Relaxed point defects in Ag2In2GeS6 (Cc)

Each is one defect in a periodic cell, named by the atoms that it adds and removes. Nearby atoms may have rearranged, and its site needn't be the most stable one. Unless it was free, the lattice is the bulk crystal's, which may come from another functional.

Ag in place of one S atom (Ag13Ge6In12S35, charge -2, atomic moments summing to 0.7 μB), loosely relaxed in r2SCAN:
66
Lattice="4.1211 0 -11.6035 -12.3392 0 -0.0079 -6.1696 10.8844 -0.0039" pbc="T T T"
In -10.212 4.063 -11.542
Ag -2.077 4.377 -11.512
Ag -8.162 7.84 -11.529
Ag -8.124 0.788 -11.435
S -5.738 1.824 -11.028
S 0.231 5.584 -11.031
S -5.97 9.197 -10.986
S -3.902 5.746 -10.344
S -9.945 9.222 -10.288
S 2.316 2.005 -10.141
Ag -12.478 8.793 -10.067
Ag -0.252 1.739 -9.797
Ag -6.382 5.192 -9.842
Ge -5.873 1.657 -8.838
Ge -12.095 5.368 -8.837
Ge -5.836 9.007 -8.79
S -13.147 10.703 -8.354
S -1.143 3.776 -8.242
S -9.959 5.355 -8.246
S -3.724 9.017 -8.199
In -3.047 6.555 -8.134
S -7.019 7.262 -8.117
In -9.186 10.168 -8.126
S -3.821 1.684 -7.97
S -6.891 3.463 -8.034
S -12.986 7.229 -8.026
S -6.784 10.825 -7.942
In -9.415 2.864 -7.781
In 0.367 3.063 -6.138
S -3.972 5.435 -6.133
S -10.017 8.962 -6.131
In -12.2 10.36 -6.006
Ag -10.247 6.427 -5.85
S -8.993 1.337 -5.779
In -6.035 6.768 -5.848
Ag -3.864 9.901 -5.735
Ag -4.224 1.631 -5.374
S -1.72 1.784 -5.166
S -7.961 5.313 -5.17
S -13.916 8.708 -5.119
Ag -6.819 1.746 -4.642
S -12.109 5.254 -4.549
S -5.88 8.883 -4.513
Ag -2.236 5.935 -4.397
Ag -8.488 9.489 -4.176
Ag -9.412 2.08 -3.507
Ge -1.681 1.93 -2.978
Ge -7.933 5.634 -2.986
Ge -14.062 9.146 -2.963
In -5.022 1.404 -2.558
S -9.087 7.427 -2.41
S -2.859 3.673 -2.272
In -11.396 4.495 -2.339
S -5.838 5.597 -2.319
In -5.03 8.02 -2.314
S -2.751 0.176 -2.165
S -11.953 2.007 -2.223
S -14.988 7.267 -2.185
S -15.522 10.676 -2.247
S -12.196 9.669 -1.963
S -8.961 3.95 -1.945
S -6.011 9.085 -0.286
In -7.887 0.338 -0.205
S -5.951 1.912 -0.193
S -12.203 5.378 -0.172
In -8.156 7.833 -0.103

Ag in place of one In atom (Ag13Ge6In11S36, charge -2), relaxed in r2SCAN:
66
Lattice="4.1211 0 -11.6035 -12.3392 0 -0.0079 -6.1696 10.8844 -0.0039" pbc="T T T"
Ag -8.264 7.959 -11.598
Ag -8.154 0.688 -11.525
S -6.006 1.96 -10.982
S 0.227 5.526 -10.969
S -5.964 9.092 -10.996
S -3.804 5.621 -10.302
S 2.314 2.032 -10.245
S -10.043 9.109 -10.242
Ag -0.248 1.568 -9.955
Ag -6.352 5.088 -9.922
Ag -12.531 8.866 -9.838
Ge -5.874 1.725 -8.847
Ge -12.032 5.338 -8.782
Ge -5.872 8.964 -8.794
S -3.761 8.998 -8.163
In -9.266 10.183 -8.225
S -3.805 1.722 -8.065
In -9.192 2.954 -8.081
S -0.835 3.573 -8.111
S -9.932 5.372 -8.126
In -3.071 6.572 -8.116
S -6.957 7.17 -8.121
S -13.212 10.869 -8.106
S -6.833 10.77 -7.96
S -6.796 3.531 -7.874
S -12.996 7.134 -7.913
S -10.089 1.9 -6.004
S -3.925 5.509 -6.019
S -10.072 9.175 -6.038
Ag -4.206 2.964 -5.773
In 0.097 3.145 -5.821
Ag -10.278 6.665 -5.787
In -6.065 6.796 -5.807
Ag -4.032 10.236 -5.777
In -12.227 10.422 -5.837
S -1.882 1.797 -5.169
S -8.022 5.411 -5.171
S -14.142 8.958 -5.222
S -12.038 5.242 -4.473
S -5.905 8.921 -4.509
S -5.95 1.605 -4.431
Ag -2.239 5.684 -4.101
Ag -8.447 9.333 -4.072
Ag -8.49 1.868 -3.905
Ge -1.767 1.932 -2.968
Ge -7.902 5.573 -2.973
Ge -14.122 9.188 -3.008
S -11.996 1.886 -2.353
S -12 9.159 -2.394
S -15.471 10.772 -2.402
S -2.898 3.698 -2.3
In -11.249 4.288 -2.285
S -5.805 5.652 -2.331
S -9.106 7.303 -2.314
In -5.022 8.125 -2.295
In -5.168 0.712 -2.193
S -15.009 7.32 -2.165
S -2.711 0.117 -2.133
S -8.825 3.747 -2.107
S -6.054 1.73 -0.193
S -12.146 5.391 -0.24
S -5.995 9.034 -0.185
Ag -8.255 0.349 -0.05
Ag -6.094 4.213 -0.061
In -14.291 4.116 -0.018
In -8.117 7.725 -0.041

Ag in place of one In atom (Ag13Ge6In11S36, charge -1, atomic moments summing to 0.8 μB), relaxed in r2SCAN:
66
Lattice="4.1211 0 -11.6035 -12.3392 0 -0.0079 -6.1696 10.8844 -0.0039" pbc="T T T"
Ag -8.242 0.64 -11.573
Ag -8.334 7.993 -11.601
S -6.064 1.845 -10.973
S 0.169 5.476 -10.987
S -5.983 9.096 -10.99
S 2.305 2.027 -10.26
S -3.82 5.612 -10.304
S -10.03 9.303 -10.274
Ag -0.223 1.533 -9.884
Ag -6.35 5.083 -9.932
Ag -12.479 8.821 -9.854
Ge -5.888 1.701 -8.809
Ge -12.043 5.323 -8.795
Ge -5.864 8.949 -8.793
S -9.933 5.382 -8.17
S -3.753 8.995 -8.164
S -3.802 1.759 -8.088
In -9.217 2.957 -8.095
S -0.849 3.572 -8.105
In -3.072 6.568 -8.113
S -6.968 7.163 -8.132
In -9.242 10.23 -8.147
S -13.201 10.838 -8.096
S -6.809 3.527 -7.907
S -12.989 7.137 -7.943
S -6.804 10.755 -7.92
S -10.081 1.906 -6.009
S -3.918 5.511 -6.015
S -10.071 9.163 -6.027
Ag -4.168 2.969 -5.772
In 0.105 3.154 -5.818
Ag -10.266 6.631 -5.813
In -6.066 6.787 -5.82
Ag -4.037 10.239 -5.783
In -12.233 10.404 -5.82
S -1.861 1.784 -5.172
S -8.02 5.397 -5.176
S -14.156 8.962 -5.205
S -12.053 5.262 -4.483
S -5.888 8.897 -4.494
S -5.92 1.605 -4.439
Ag -2.254 5.697 -4.071
Ag -8.421 9.322 -4.072
Ag -8.463 1.935 -3.94
Ge -1.758 1.934 -2.974
Ge -7.919 5.568 -2.978
Ge -14.123 9.214 -2.999
S -11.996 9.137 -2.389
S -15.386 10.868 -2.384
S -11.993 1.922 -2.343
S -2.91 3.691 -2.311
In -11.269 4.337 -2.288
S -5.821 5.582 -2.327
S -9.096 7.314 -2.321
In -5.069 8.028 -2.289
In -5.118 0.666 -2.246
S -2.675 0.107 -2.123
S -8.853 3.758 -2.099
S -15.022 7.359 -2.138
S -5.957 1.679 -0.191
S -12.171 5.419 -0.222
S -5.989 9.002 -0.182
Ag -8.177 0.546 -0.054
In -14.308 4.115 -0.027
Ag -6.17 4.162 -0.026
In -8.137 7.729 -0.035

Ge in place of one S atom (Ag12Ge7In12S35, charge -2), relaxed in r2SCAN:
66
Lattice="4.1211 0 -11.6035 -12.3392 0 -0.0079 -6.1696 10.8844 -0.0039" pbc="T T T"
Ag -2.076 4.168 -11.583
Ag -8.265 7.877 -11.595
S -5.969 1.84 -11.024
S 0.182 5.445 -10.979
S -5.984 9.106 -10.973
S 2.31 1.951 -10.265
S -3.809 5.668 -10.299
S -10.024 9.234 -10.265
Ag -6.328 5.176 -9.911
Ag -0.228 1.542 -9.784
Ag -12.552 8.881 -9.843
Ge -5.876 1.667 -8.823
Ge -12.032 5.299 -8.789
Ge -5.864 8.949 -8.778
S -3.739 1.72 -8.268
S -3.751 9.05 -8.168
S -13.228 10.835 -8.163
In -9.197 2.847 -8.084
S -0.884 3.585 -8.087
S -9.927 5.286 -8.149
In -3.021 6.645 -8.128
S -6.974 7.165 -8.124
In -9.27 10.174 -8.066
S -6.807 3.511 -7.993
S -12.93 7.142 -7.939
S -6.829 10.727 -7.881
S -3.893 5.522 -6.101
S -10.078 1.856 -5.979
S -10.168 9.137 -6.039
Ag -4.027 2.917 -5.833
In 0.116 3.103 -5.815
Ag -10.283 6.629 -5.84
In -6.047 6.756 -5.821
Ag -4.013 10.185 -5.728
In -12.276 10.753 -5.692
S -1.839 1.723 -5.192
S -8.032 5.412 -5.185
S -14.114 8.985 -5.189
Ge -6.037 2.224 -4.524
S -12.064 5.241 -4.508
S -5.905 8.86 -4.477
Ag -2.269 5.702 -4.151
Ag -8.508 9.383 -4.134
Ag -8.455 1.922 -3.898
Ge -1.771 1.871 -2.98
Ge -7.945 5.538 -2.981
Ge -14.063 9.153 -2.999
In -5.154 0.861 -2.494
S -11.979 1.897 -2.403
S -9.078 7.324 -2.35
S -2.845 3.689 -2.324
In -11.328 4.334 -2.304
S -5.841 5.509 -2.328
In -5.086 7.932 -2.302
S -15.348 10.811 -2.258
S -15.023 7.31 -2.167
S -12.021 9.203 -2.223
S -2.686 0.085 -2.087
S -8.927 3.774 -2.064
S -12.182 5.348 -0.191
S -5.977 8.974 -0.217
S -5.954 1.681 -0.135
In -8.148 7.749 -0.068
In -8.093 0.457 -0.027
Ag -12.343 0.643 -0.046
In -14.321 4.053 -0.017

Ge in place of one S atom (Ag12Ge7In12S35, charge -1, atomic moments summing to 0.6 μB), relaxed in r2SCAN:
66
Lattice="4.1211 0 -11.6035 -12.3392 0 -0.0079 -6.1696 10.8844 -0.0039" pbc="T T T"
Ag -2.068 4.188 -11.588
Ag -8.254 7.87 -11.594
S -5.96 1.837 -11.023
S 0.181 5.454 -10.97
S -5.988 9.113 -10.978
S 2.325 1.959 -10.28
S -3.82 5.656 -10.296
S -10.019 9.234 -10.268
Ag -6.335 5.176 -9.896
Ag -0.197 1.525 -9.788
Ag -12.548 8.853 -9.843
Ge -5.897 1.658 -8.824
Ge -12.04 5.303 -8.781
Ge -5.875 8.955 -8.783
S -3.777 1.706 -8.205
S -9.931 5.309 -8.15
S -3.76 9.042 -8.175
S -13.241 10.813 -8.178
In -9.214 2.882 -8.107
S -0.867 3.56 -8.091
In -3.031 6.641 -8.138
S -6.996 7.173 -8.127
In -9.265 10.157 -8.065
S -6.813 3.502 -7.978
S -12.947 7.134 -7.923
S -6.835 10.731 -7.875
S -10.117 1.824 -6.034
S -3.898 5.613 -6.046
S -10.177 9.138 -6.023
Ag -3.994 3.086 -5.943
In 0.084 3.103 -5.808
Ag -10.285 6.631 -5.829
In -6.099 6.782 -5.819
Ag -4.056 10.138 -5.742
In -12.302 10.66 -5.744
S -1.898 1.736 -5.174
S -8.045 5.381 -5.181
S -14.139 8.973 -5.187
Ge -5.937 2.122 -4.523
S -12.054 5.222 -4.496
S -5.935 8.875 -4.465
Ag -2.239 5.72 -4.098
Ag -8.515 9.377 -4.11
Ag -8.554 2.045 -4.003
Ge -1.767 1.878 -2.962
Ge -7.92 5.553 -2.982
Ge -14.041 9.156 -2.999
In -5.138 0.787 -2.41
S -11.968 1.868 -2.413
S -9.044 0.029 -2.317
S -2.842 3.693 -2.319
In -11.315 4.299 -2.296
S -5.816 5.495 -2.341
S -9.073 7.315 -2.341
In -5.107 7.918 -2.306
S -11.983 9.151 -2.259
S -2.682 0.089 -2.066
S -8.885 3.765 -2.084
S -15.033 7.354 -2.133
S -12.166 5.339 -0.199
S -5.972 8.97 -0.218
S -5.943 1.686 -0.118
In -8.148 7.752 -0.053
In -8.082 0.461 -0.015
Ag -12.332 0.631 -0.039
In -14.319 4.071 -0.01

Ge in place of one Ag atom (Ag11Ge7In12S36, charge +3), loosely relaxed in r2SCAN:
66
Lattice="4.1211 0 -11.6035 -12.3392 0 -0.0079 -6.1696 10.8844 -0.0039" pbc="T T T"
Ag -2.12 4.175 -11.373
Ag -8.17 7.826 -11.427
S -5.953 1.816 -10.997
S 0.184 5.299 -10.991
S -5.876 9.049 -11.048
S 2.659 1.847 -10.442
S -10.066 9.147 -10.297
S -3.908 5.503 -10.14
Ag -12.619 8.918 -9.837
Ag -1.107 1.739 -9.724
Ag -6.428 5.308 -9.71
Ge -11.999 5.288 -8.8
Ge -5.801 8.969 -8.84
Ge -5.851 1.648 -8.69
S -3.721 1.624 -8.209
S -9.867 5.235 -8.227
S -3.714 8.981 -8.163
In -9.084 2.845 -8.077
In -2.991 6.568 -8.067
S -7.047 7.302 -8.066
In -9.166 10.032 -8.137
S -13.277 10.859 -8.077
S -0.894 3.631 -8.002
S -12.906 7.156 -8.029
S -6.794 10.789 -8.031
S -6.714 3.508 -7.897
S -10.035 1.809 -6.053
S -10.106 8.973 -6.103
S -3.901 5.499 -6.021
Ag -3.962 2.917 -5.834
In 0.183 3.099 -5.805
Ag -10.149 6.359 -5.826
In -5.952 6.909 -5.83
Ag -4.002 10.16 -5.842
In -12.205 10.309 -5.849
S -14.126 8.874 -5.222
S -1.726 1.646 -5.11
S -7.766 5.372 -5.099
S -5.848 1.553 -4.557
S -12.082 5.201 -4.482
S -5.93 9.059 -4.543
Ag -8.424 9.603 -4.383
Ag -8.318 2.201 -4.209
Ag -2.281 5.652 -4.066
Ge -14.122 9.059 -3.037
Ge -1.812 1.818 -2.919
Ge -7.979 5.655 -2.942
In -5.112 0.639 -2.369
S -9.599 7.088 -2.402
S -15.403 10.806 -2.444
S -2.961 3.597 -2.345
In -11.031 4.832 -2.263
In -4.992 8.602 -2.295
S -8.788 3.712 -2.185
S -15.193 7.331 -2.158
S -8.897 10.848 -2.16
S -12.012 1.905 -2.143
S -12.127 9.17 -2.148
S -6.308 6.375 -1.616
S -6.193 1.746 -0.401
In -8.117 0.202 -0.208
In -8.333 7.367 -0.166
Ge -12.095 0.963 -0.08
In -14.272 4.08 -0.131
S -12.141 5.326 -0.114
S -5.99 9.586 -0.122

Ge in place of one Ag atom (Ag11Ge7In12S36, charge +1), loosely relaxed in r2SCAN:
66
Lattice="4.1211 0 -11.6035 -12.3392 0 -0.0079 -6.1696 10.8844 -0.0039" pbc="T T T"
Ge -8.243 0.755 -11.582
Ag -8.195 8.003 -11.593
S -6.03 1.883 -10.985
S 0.135 5.566 -10.964
S -5.904 9.134 -11
S 2.298 2.186 -10.27
S -3.858 5.576 -10.266
S -10.04 9.258 -10.277
Ag -0.245 1.615 -9.862
Ag -12.57 8.773 -9.875
Ag -6.381 5.233 -9.805
Ge -12.057 5.371 -8.772
Ge -5.853 8.971 -8.798
Ge -5.895 1.701 -8.748
S -3.762 1.751 -8.222
S -9.944 5.453 -8.158
S -0.849 3.597 -8.099
In -3.072 6.557 -8.101
S -7.051 7.241 -8.137
S -3.758 8.984 -8.14
In -9.218 10.201 -8.108
S -13.205 10.82 -8.144
In -9.232 3.052 -8.047
S -6.8 10.795 -7.954
S -6.8 3.525 -7.893
S -13.005 7.159 -7.879
S -10.101 1.892 -6.026
S -3.953 5.469 -6.044
S -10.083 9.18 -6.007
In -6.101 6.743 -5.864
Ag -4.031 2.91 -5.827
In 0.105 3.18 -5.819
Ag -10.3 6.65 -5.78
Ag -4.146 10.224 -5.795
In -12.253 10.408 -5.826
S -8.069 5.363 -5.218
S -14.217 9.034 -5.193
S -1.779 1.717 -5.115
S -5.879 1.627 -4.481
S -12.071 5.258 -4.451
S -5.901 8.809 -4.47
Ag -8.421 2.017 -4.086
Ag -2.284 5.696 -4.143
Ag -8.426 9.272 -4.026
Ge -7.918 5.474 -3.023
Ge -14.092 9.162 -2.996
Ge -1.778 1.925 -2.924
S -5.802 5.36 -2.438
In -5.077 7.768 -2.355
S -11.976 9.141 -2.377
S -9.095 0.02 -2.313
In -5.121 0.677 -2.294
S -2.908 3.703 -2.313
S -9.085 7.219 -2.325
In -11.241 4.447 -2.247
S -14.983 7.315 -2.151
S -2.683 0.099 -2.068
S -12.023 1.931 -2.144
S -8.887 3.681 -2.137
S -5.934 8.818 -0.277
S -6.013 1.735 -0.219
S -12.139 5.459 -0.172
In -14.333 4.28 -0.054
In -8.146 0.445 -0.039
Ag -6.186 4.278 -0.019
In -8.135 7.653 -0.038

Ge in place of one Ag atom (Ag11Ge7In12S36, charge +2, atomic moments summing to 0.7 μB), loosely relaxed in r2SCAN:
66
Lattice="4.1211 0 -11.6035 -12.3392 0 -0.0079 -6.1696 10.8844 -0.0039" pbc="T T T"
Ag -2.052 4.264 -11.571
Ag -8.247 7.999 -11.545
S -6.068 1.837 -10.98
S 0.173 5.488 -10.966
S -5.971 9.165 -10.985
S 2.442 2.058 -10.365
S -3.823 5.622 -10.268
S -10.1 9.244 -10.286
Ag -12.645 8.789 -9.885
Ag -0.608 1.613 -9.785
Ag -6.33 5.243 -9.777
Ge -12.012 5.338 -8.779
Ge -5.861 8.965 -8.788
Ge -5.899 1.669 -8.715
S -3.757 1.73 -8.251
S -9.896 5.375 -8.174
S -3.753 8.989 -8.168
In -9.181 2.977 -8.073
S -0.808 3.581 -8.069
In -3.046 6.57 -8.074
S -7.036 7.227 -8.114
In -9.231 10.162 -8.129
S -13.225 10.807 -8.112
S -6.769 3.519 -7.899
S -12.963 7.148 -7.925
S -6.817 10.772 -7.916
S -10.07 1.852 -6.053
S -3.935 5.466 -6.03
S -10.104 9.115 -6.048
Ag -3.968 2.881 -5.842
In 0.178 3.181 -5.792
Ag -10.26 6.571 -5.794
In -6.074 6.757 -5.84
Ag -4.108 10.194 -5.823
In -12.259 10.361 -5.81
S -8.015 5.354 -5.188
S -14.213 8.973 -5.195
S -1.714 1.71 -5.091
S -5.854 1.597 -4.504
S -5.922 8.871 -4.498
S -12.082 5.279 -4.44
Ag -8.386 9.524 -4.244
Ag -8.392 1.98 -4.13
Ag -2.304 5.671 -4.08
Ge -7.886 5.463 -2.991
Ge -14.115 9.137 -3.002
Ge -1.791 1.899 -2.901
S -9.144 0.001 -2.355
In -5.106 0.644 -2.321
S -2.963 3.656 -2.313
S -5.813 5.529 -2.303
S -9.215 7.112 -2.283
In -5.101 7.942 -2.349
S -12.014 9.125 -2.345
S -8.858 3.631 -2.18
In -11.048 4.804 -2.223
S -2.684 0.037 -2.105
S -12.053 2.005 -2.061
S -15.047 7.332 -2.118
S -6.07 1.738 -0.286
S -6.023 9.004 -0.242
In -8.159 0.387 -0.102
In -14.298 4.229 -0.106
S -12.137 5.466 -0.116
Ge -12.291 0.882 -0.044
In -8.22 7.688 -0.025

Ge in place of one In atom (Ag12Ge7In11S36, charge +1), loosely relaxed in r2SCAN:
66
Lattice="4.1211 0 -11.6035 -12.3392 0 -0.0079 -6.1696 10.8844 -0.0039" pbc="T T T"
Ag -2.111 4.183 -11.56
S -5.753 1.717 -11.022
S 0.131 5.428 -10.99
S -5.953 9.151 -10.972
S -10.006 9.423 -10.389
S 2.307 1.976 -10.308
S -3.85 5.645 -10.273
Ag -6.379 5.278 -9.909
Ag -12.564 8.829 -9.904
Ag -0.236 1.581 -9.822
Ge -5.805 1.673 -8.767
Ge -12.049 5.33 -8.798
Ge -5.853 8.958 -8.778
S -9.931 5.358 -8.201
S -3.732 1.795 -8.082
In -9.247 2.926 -8.14
S -6.815 3.507 -8.074
S -0.871 3.592 -8.097
In -3.043 6.579 -8.092
S -7.043 7.222 -8.126
S -3.754 8.999 -8.125
In -9.211 10.274 -8.071
S -13.162 10.824 -8.136
S -12.961 7.168 -7.953
S -6.79 10.772 -7.901
S -10.113 9.135 -6.051
S -10.104 1.897 -6.037
S -3.926 5.529 -6.009
In 0.078 3.164 -5.813
Ag -10.263 6.576 -5.829
In -6.09 6.772 -5.839
Ag -4.23 10.256 -5.794
In -12.256 10.418 -5.817
Ag -4.09 3.005 -5.703
S -1.846 1.735 -5.159
S -8.028 5.358 -5.185
S -14.285 9.151 -5.113
S -12.088 5.272 -4.491
S -5.941 8.854 -4.459
S -5.91 1.631 -4.445
Ag -8.417 2.228 -4.172
Ag -8.48 9.316 -4.07
Ag -2.28 5.69 -4.039
Ge -1.756 1.911 -2.963
Ge -7.93 5.54 -2.983
Ge -14.059 9.139 -2.925
S -11.926 9.069 -2.427
In -5.149 0.624 -2.293
S -11.984 1.889 -2.328
S -2.91 3.67 -2.316
In -11.309 4.33 -2.313
S -5.831 5.457 -2.326
S -9.061 7.306 -2.316
In -5.153 7.876 -2.3
S -8.913 0.087 -2.116
S -2.726 0.111 -2.093
S -8.895 3.733 -2.131
S -15.056 7.365 -2.085
S -12.185 5.385 -0.228
S -5.981 9.008 -0.239
S -6.15 1.6 -0.145
Ge -8.121 0.428 -0.024
Ag -12.338 0.676 -0.009
In -14.325 4.105 -0.027
In -8.128 7.741 -0.025
Ag -12.291 7.934 -0.047

Ge in place of one In atom (Ag12Ge7In11S36, charge -1), relaxed in r2SCAN:
66
Lattice="4.1211 0 -11.6035 -12.3392 0 -0.0079 -6.1696 10.8844 -0.0039" pbc="T T T"
Ag -8.21 0.706 -11.551
Ag -8.324 7.977 -11.526
S -5.82 1.65 -11.08
S 0.298 5.637 -10.959
S -5.999 9.127 -11
S 2.331 2.045 -10.281
S -3.816 5.661 -10.321
S -10.114 9.057 -10.099
Ag -6.352 5.239 -9.958
Ag -0.238 1.57 -9.928
Ag -12.642 8.808 -9.833
Ge -5.798 1.647 -8.882
Ge -12.006 5.35 -8.78
Ge -5.861 8.969 -8.803
S -0.83 3.584 -8.151
S -3.75 9.002 -8.178
S -3.754 1.695 -8.082
In -9.175 2.953 -8.115
S -6.749 3.51 -8.094
S -9.909 5.371 -8.114
In -3.065 6.575 -8.123
S -6.993 7.2 -8.132
In -9.234 10.145 -8.104
S -13.209 10.874 -8.108
S -6.815 10.777 -7.955
S -12.991 7.122 -7.875
S -10.075 1.915 -6.034
S -3.949 5.518 -6.043
S -10.096 9.174 -5.96
In 0.104 3.165 -5.86
Ag -4.166 2.977 -5.781
Ag -10.299 6.654 -5.784
In -6.09 6.794 -5.82
Ag -4.066 10.256 -5.812
In -12.229 10.467 -5.825
S -1.861 1.804 -5.174
S -8.042 5.396 -5.202
S -14.148 9.011 -5.225
S -12.082 5.261 -4.503
S -5.929 8.937 -4.547
S -5.96 1.669 -4.449
Ag -2.291 5.676 -4.102
Ag -8.438 9.353 -4.025
Ag -8.504 1.959 -3.932
Ge -1.769 1.965 -2.974
Ge -7.931 5.589 -3.005
Ge -14.167 9.236 -3.03
S -15.589 10.814 -2.455
S -5.821 5.67 -2.4
S -12.012 1.947 -2.319
S -2.925 3.719 -2.307
In -11.258 4.356 -2.324
S -9.139 7.316 -2.335
In -5.073 8.134 -2.334
S -12.1 9.303 -2.262
In -5.144 0.843 -2.207
S -15.044 7.367 -2.196
S -2.729 0.158 -2.124
S -8.846 3.774 -2.109
S -12.158 5.43 -0.265
Ge -8.072 0.219 -0.174
S -5.965 1.968 -0.204
S -6.025 9.045 -0.215
Ag -6.032 4.445 -0.068
In -8.159 7.76 -0.062
In -14.295 4.144 -0.033

In in place of one S atom (Ag12Ge6In13S35, charge +1), loosely relaxed in r2SCAN:
66
Lattice="4.1211 0 -11.6035 -12.3392 0 -0.0079 -6.1696 10.8844 -0.0039" pbc="T T T"
In -7.487 0.987 -11.592
Ag -1.896 4.318 -11.569
Ag -4.095 10.755 -11.511
In -4.03 0.614 -11.303
S 0.262 5.632 -10.956
S -5.877 9.015 -10.955
S 2.27 2.114 -10.292
S -3.754 5.544 -10.211
S -9.966 9.236 -10.201
Ag -6.335 5.363 -9.961
Ag -12.541 8.854 -9.847
Ag -0.224 1.697 -9.731
Ge -5.535 1.513 -9.119
Ge -11.943 5.348 -8.772
Ge -5.758 8.948 -8.733
S -6.579 3.408 -8.397
S -7.063 0.035 -8.318
S -9.81 5.266 -8.213
In -8.985 2.829 -8.121
S -0.889 3.676 -8.1
In -2.906 6.578 -8.082
S -7.021 7.243 -8.117
S -3.663 8.991 -8.115
In -9.07 9.984 -7.992
S -12.843 7.175 -7.877
S -6.711 10.775 -7.925
S -3.945 1.367 -7.533
S -10.03 1.906 -6.055
S -3.861 5.642 -5.985
S -10.124 9.005 -5.976
In -12.046 10.689 -6.035
In 0.17 3.199 -5.853
Ag -10.146 6.495 -5.853
In -6.05 6.812 -5.839
Ag -4.098 10.246 -5.762
Ag -4.146 3.224 -5.559
S -1.852 1.895 -5.231
S -7.918 5.296 -5.208
S -14.095 9.374 -5.14
S -12.051 5.348 -4.567
S -5.919 8.92 -4.492
S -5.909 1.775 -4.411
Ag -8.446 2.105 -4.064
Ag -8.446 9.277 -4.124
Ag -2.194 5.831 -4.047
Ge -1.722 2.066 -3.055
Ge -7.863 5.519 -3.011
Ge -14.055 9.38 -2.938
S -11.918 2.037 -2.559
In -11.227 4.504 -2.396
S -9.066 7.267 -2.362
S -2.71 0.207 -2.306
In -5.191 0.787 -2.257
S -2.871 3.78 -2.309
S -5.775 5.533 -2.327
In -5.101 7.96 -2.345
S -11.958 9.241 -2.274
S -15.01 7.515 -2.177
S -9.034 0.209 -2.052
S -8.865 3.76 -2.098
S -12.112 5.457 -0.28
S -6.032 8.948 -0.229
S -5.96 1.799 -0.104
In -8.1 7.506 -0.07
In -14.277 4.245 -0.035
Ag -12.43 7.975 -0.029

In in place of one S atom (Ag12Ge6In13S35, charge +3), loosely relaxed in r2SCAN:
66
Lattice="4.1211 0 -11.6035 -12.3392 0 -0.0079 -6.1696 10.8844 -0.0039" pbc="T T T"
In -4.044 0.546 -11.569
Ag -1.98 4.375 -11.581
S -6.142 8.93 -11.057
S -5.985 1.944 -10.941
S 0.241 5.52 -10.933
S 2.274 1.968 -10.272
S -3.834 5.638 -10.292
S -9.996 9.278 -10.315
Ag -12.498 8.867 -10.133
Ag -6.33 5.2 -9.822
Ag -0.243 1.76 -9.64
Ge -5.884 1.621 -8.762
Ge -11.978 5.367 -8.751
Ge -5.909 8.999 -8.82
S -3.771 9.071 -8.335
S -13.303 10.776 -8.239
S -3.797 1.649 -8.097
In -9.285 2.95 -8.147
S -9.884 5.396 -8.122
In -3.11 6.646 -8.142
S -7.002 7.209 -8.135
S -12.998 7.28 -8.092
In -9.207 10.118 -8.109
S -0.905 3.725 -7.993
S -6.837 3.454 -7.882
S -6.821 10.78 -7.904
In -12.386 9.317 -6.436
S -10.158 1.846 -6.096
Ag -3.642 3.279 -6.14
S -3.845 5.702 -5.952
S -10.025 9.022 -6.017
Ag -4.246 10.206 -5.963
In -6.068 6.875 -5.843
In 0.073 3.157 -5.725
Ag -10.214 6.49 -5.75
S -7.909 5.311 -5.158
S -1.874 1.703 -5.139
In -6.385 2.886 -5.097
S -14.412 9.002 -5.146
S -5.93 8.924 -4.479
S -12.024 5.273 -4.434
Ag -8.974 2.069 -3.956
Ag -8.438 9.247 -3.984
Ag -2.183 5.682 -3.874
Ge -14.045 9.229 -2.968
Ge -1.741 1.936 -2.942
Ge -7.859 5.544 -2.932
S -11.898 9.077 -2.524
S -11.933 1.937 -2.414
S -5.744 5.501 -2.36
S -9.026 0.078 -2.276
S -2.939 3.647 -2.292
S -9.099 7.251 -2.337
In -5.071 7.945 -2.335
In -11.24 4.355 -2.233
S -8.797 3.731 -2.066
S -2.424 0.026 -2.009
S -14.99 7.434 -2.038
In -4.71 0.022 -1.164
S -6.007 9.03 -0.307
Ag -12.678 7.748 -0.233
S -5.975 1.756 -0.062
S -12.143 5.302 -0.135
In -8.097 7.727 -0.065
Ag -12.313 0.712 -0.039
In -14.314 4.071 -0.023

In in place of one S atom (Ag12Ge6In13S35, charge -1), relaxed in r2SCAN:
66
Lattice="4.1211 0 -11.6035 -12.3392 0 -0.0079 -6.1696 10.8844 -0.0039" pbc="T T T"
In -10.199 4.084 -11.591
Ag -8.307 7.913 -11.603
In -3.954 0.506 -11.517
Ag -2.08 4.189 -11.526
S -5.988 1.878 -11.015
S -6.012 9.117 -10.974
S 0.181 5.466 -10.947
S 2.308 1.96 -10.282
S -3.814 5.69 -10.266
S -10.042 9.234 -10.23
Ag -6.328 5.189 -9.885
Ag -12.561 8.94 -9.779
Ag -0.205 1.559 -9.732
Ge -5.941 1.663 -8.821
Ge -12.037 5.327 -8.759
Ge -5.885 8.974 -8.782
S -3.796 1.641 -8.264
In -2.995 6.761 -8.164
S -3.772 9.128 -8.188
S -13.363 10.88 -8.197
In -9.185 2.842 -8.116
S -9.935 5.278 -8.113
S -7.002 7.186 -8.117
S -6.807 3.527 -7.952
S -0.892 3.595 -8.049
In -9.272 10.087 -8.008
S -12.909 7.17 -7.895
S -6.856 10.73 -7.856
Ag -3.536 3.323 -6.371
S -10.168 1.754 -6.087
S -3.824 5.764 -6.044
S -10.205 9.137 -5.971
In 0.096 3.112 -5.786
Ag -10.242 6.641 -5.838
In -6.105 6.787 -5.823
Ag -4.1 10.036 -5.695
In -12.333 10.853 -5.664
S -1.883 1.726 -5.151
S -8.002 5.308 -5.158
S -14.151 9.034 -5.158
In -5.671 2.782 -4.597
S -12.011 5.226 -4.484
S -5.973 8.843 -4.421
Ag -2.173 5.739 -4.064
Ag -8.549 9.39 -4.082
Ag -9.152 1.941 -3.839
Ge -7.92 5.537 -2.953
Ge -14.024 9.148 -2.974
Ge -1.769 1.87 -2.928
In -5.199 0.856 -2.438
S -11.961 1.896 -2.38
S -2.814 3.713 -2.312
In -11.323 4.334 -2.253
S -5.821 5.48 -2.293
S -9.09 7.285 -2.331
In -5.082 7.909 -2.272
S -11.97 9.144 -2.248
S -15.231 10.847 -2.2
S -8.883 3.738 -2.066
S -15.017 7.334 -2.111
S -2.672 0.085 -2.044
S -12.172 5.369 -0.166
S -5.973 8.946 -0.192
Ag -12.339 0.597 -0.015
S -5.949 1.707 -0.041
In -8.165 7.77 -0.047
